Relaxed surfaces of Ca2GaPtC6 (P-6m2)

Miller indices refer to the conventional cell with roughly a = 4.3 Å, c = 8.5 Å. A slab's termination, or an adsorbate's site, needn't be the most stable one. Unless it was free, the lattice is the bulk crystal's, which may come from another functional.

A (0001) slab (12 C, 4 Ca, 2 Ga and 2 Pt atoms), relaxed in r2SCAN with the first 9 atoms held:
20
Lattice="4.3081 0 0 -2.154 3.7309 0 0 0 29.7895" pbc="T T F"
Pt 2.154 1.244 11.802
Ga 0 2.487 11.802
Ca 0 0 13.695
C 1.436 0 16.095
C 2.872 0 16.095
C -0.718 1.243 16.095
C 0.718 1.243 16.095
C -1.436 2.487 16.095
C 1.436 2.487 16.095
C 1.435 0 7.491
C 2.873 0 7.491
C -0.718 1.243 7.491
C 0.718 1.243 7.491
C -1.437 2.488 7.491
C 1.437 2.488 7.491
Ca 0 0 9.942
Ca 0 0 18.481
Ga 0 2.487 20.329
Pt 2.154 1.244 20.417
Ca 0 0 22.103

A (10-13) slab (30 C, 10 Ca, 5 Ga and 5 Pt atoms), relaxed in r2SCAN with the first 18 atoms held:
50
Lattice="4.3081 0 0 2.154 14.1058 0 0 0 25.616" pbc="T T F"
Pt 4.308 0.639 10.916
Ca 4.308 3.764 10.904
C 1.436 7.198 11.294
C 2.872 7.198 11.294
C 3.59 6.211 12.051
C 5.026 6.211 12.051
Ca 2.154 9.645 12.442
Ga 2.154 12.771 12.43
C 1.436 5.225 12.808
C 2.872 5.225 12.808
Ca 2.154 0.804 13.174
Pt 4.308 11.784 13.186
C 0.718 4.238 13.565
C 3.59 4.238 13.565
C 1.436 3.251 14.322
C 2.872 3.251 14.322
Ca 4.308 6.685 14.712
Ga 4.308 9.81 14.7
Ca 4.308 0.31 7.838
Ga 4.308 4.247 7.776
C 3.606 12.363 7.843
C 5.01 12.363 7.843
C 2.887 11.204 8.302
C 5.729 11.204 8.302
Pt 2.154 3.543 8.667
Ca 2.154 6.443 8.832
C 3.587 10.147 8.96
C 5.029 10.147 8.96
C 1.437 9.133 9.705
C 2.871 9.133 9.705
Ga 2.154 1.578 10.114
Ca 4.308 12.551 10.28
C 3.592 8.153 10.479
C 5.024 8.153 10.479
C 0.716 2.29 15.125
C 3.592 2.29 15.125
Ca 2.154 12.008 15.348
Pt 2.154 8.903 15.502
C 1.438 1.319 15.91
C 2.87 1.319 15.91
C 0.722 0.311 16.66
C 3.586 0.311 16.66
Ca 2.154 4.017 16.853
Ga 2.154 7.162 17.239
C 3.575 13.365 17.327
C 5.041 13.365 17.327
Pt 4.308 5.958 17.373
Ca 4.308 10.138 17.812
C 2.856 12.206 17.784
C 5.76 12.206 17.784

A (10-11) slab (24 C, 8 Ca, 4 Ga and 4 Pt atoms), relaxed in r2SCAN with the first 14 atoms held:
40
Lattice="4.3081 0 0 2.154 9.3603 0 0 0 28.3206" pbc="T T F"
Pt 2.154 1.458 12.072
Ca 2.154 8.587 12.459
C 1.436 5.89 12.643
C 2.872 5.89 12.643
C 3.59 5.395 13.783
C 5.026 5.395 13.783
Ca 4.308 2.698 13.967
Ga 2.154 0.467 14.353
C 1.436 4.899 14.924
C 2.872 4.899 14.924
Pt 2.154 9.331 15.494
Ca 4.308 7.1 15.88
C 3.59 4.403 16.064
C 5.026 4.403 16.064
Ga 2.154 3.741 7.618
C 2.819 8.16 8.309
C 5.797 8.16 8.309
Ca 2.154 0.788 8.599
Pt 4.308 3.131 8.715
C 3.593 7.435 9.254
C 5.023 7.435 9.254
C 2.873 6.882 10.367
C 5.744 6.882 10.367
Ca 2.154 4.153 10.644
Ga 4.308 1.907 10.866
C 3.595 6.384 11.507
C 5.021 6.384 11.507
C 1.441 3.926 17.201
C 2.867 3.926 17.201
Ca 2.154 1.028 17.738
Ga 2.154 8.14 17.748
C 3.591 3.456 18.348
C 5.025 3.456 18.348
Pt 4.308 7.577 18.885
Ca 2.154 5.53 19.316
C 1.433 2.824 19.435
C 2.875 2.824 19.435
C 0.682 1.841 20.148
C 3.626 1.841 20.148
Ca 2.154 9.008 20.693

A (10-12) slab (24 C, 8 Ca, 4 Ga and 4 Pt atoms), relaxed in r2SCAN with the first 15 atoms held:
40
Lattice="4.3081 0 0 0 11.3743 0 0 0 25.3451" pbc="T T F"
C 0.718 5.663 11.265
C 3.59 5.663 11.265
Ga 0 11.35 11.265
Ca 2.154 2.22 11.568
Ca 0 8.29 11.9
C 1.436 4.847 12.203
C 2.872 4.847 12.203
Pt 2.154 10.535 12.203
C 0.718 4.032 13.142
C 3.59 4.032 13.142
C 1.436 3.216 14.08
C 2.872 3.216 14.08
Ga 2.154 8.903 14.08
Ca 0 11.147 14.383
Ca 2.154 5.843 14.716
C 0.662 9.104 7.784
C 3.647 9.104 7.784
Ga 2.154 2.598 8.5
C 1.443 8.128 8.468
C 2.865 8.128 8.468
Ca 0 4.659 8.815
Ca 2.154 10.882 8.774
C 0.719 7.269 9.37
C 3.59 7.269 9.37
Pt 0 1.767 9.466
C 1.44 6.458 10.315
C 2.868 6.458 10.315
C 0.714 2.421 15.026
C 3.594 2.421 15.026
Pt 0 8.034 15.036
C 1.438 1.624 15.978
C 2.87 1.624 15.978
C 0.713 0.734 16.858
C 3.595 0.734 16.858
Ga 0 6.428 16.962
Ca 2.154 8.716 17.293
Ca 0 3.415 17.509
Pt 2.154 5.437 17.515
C 1.49 11.077 17.463
C 2.818 11.077 17.463

A (11-21) slab (30 C, 10 Ca, 5 Ga and 5 Pt atoms), relaxed in r2SCAN:
50
Lattice="7.4618 0 0 3.7309 8.8508 0 0 0 24.2982" pbc="T T F"
Ca 7.389 2.302 7.159
C 3.704 0.163 7.7
C 1.208 0.404 7.86
C 6.196 0.375 7.858
Ga 2.444 4.529 7.976
Pt 4.924 4.427 8.179
Ca 7.292 6.323 8.177
C 8.681 8.727 8.369
C 6.186 8.766 8.377
C 11.166 8.849 8.467
Ca 3.804 2.025 9.293
C 6.19 8.2 9.737
C 8.687 8.165 9.727
C 3.708 8.186 9.755
Ga 6.371 3.799 10.022
Pt 8.827 3.835 10.097
C 4.953 7.991 10.426
C 7.439 7.99 10.409
C 9.925 7.972 10.42
Ca 3.832 5.491 10.59
Ca 7.571 1.354 11.552
C 4.954 7.639 11.818
C 7.44 7.611 11.795
C 9.929 7.626 11.809
Ga 2.67 3.115 12.149
Pt 5.186 3.115 12.149
C 8.685 7.441 12.48
C 3.709 7.469 12.504
C 6.198 7.455 12.489
Ca 7.571 4.876 12.746
Ca 3.832 0.738 13.709
C 3.708 7.091 13.89
C 6.194 7.108 13.878
C 8.684 7.089 13.872
Pt 1.365 2.395 14.201
Ga 6.371 2.431 14.276
C 7.439 6.895 14.544
C 4.956 6.915 14.571
C 9.921 6.881 14.561
Ca 3.804 4.205 15.005
C 7.435 6.232 15.831
C 9.917 6.314 15.921
C 4.951 6.353 15.929
Pt 4.924 1.803 16.119
Ca 11.023 8.757 16.121
Ga 2.444 1.701 16.322
C 8.67 5.826 16.439
C 6.196 5.854 16.441
C 3.704 6.066 16.598
Ca 7.389 3.927 17.139
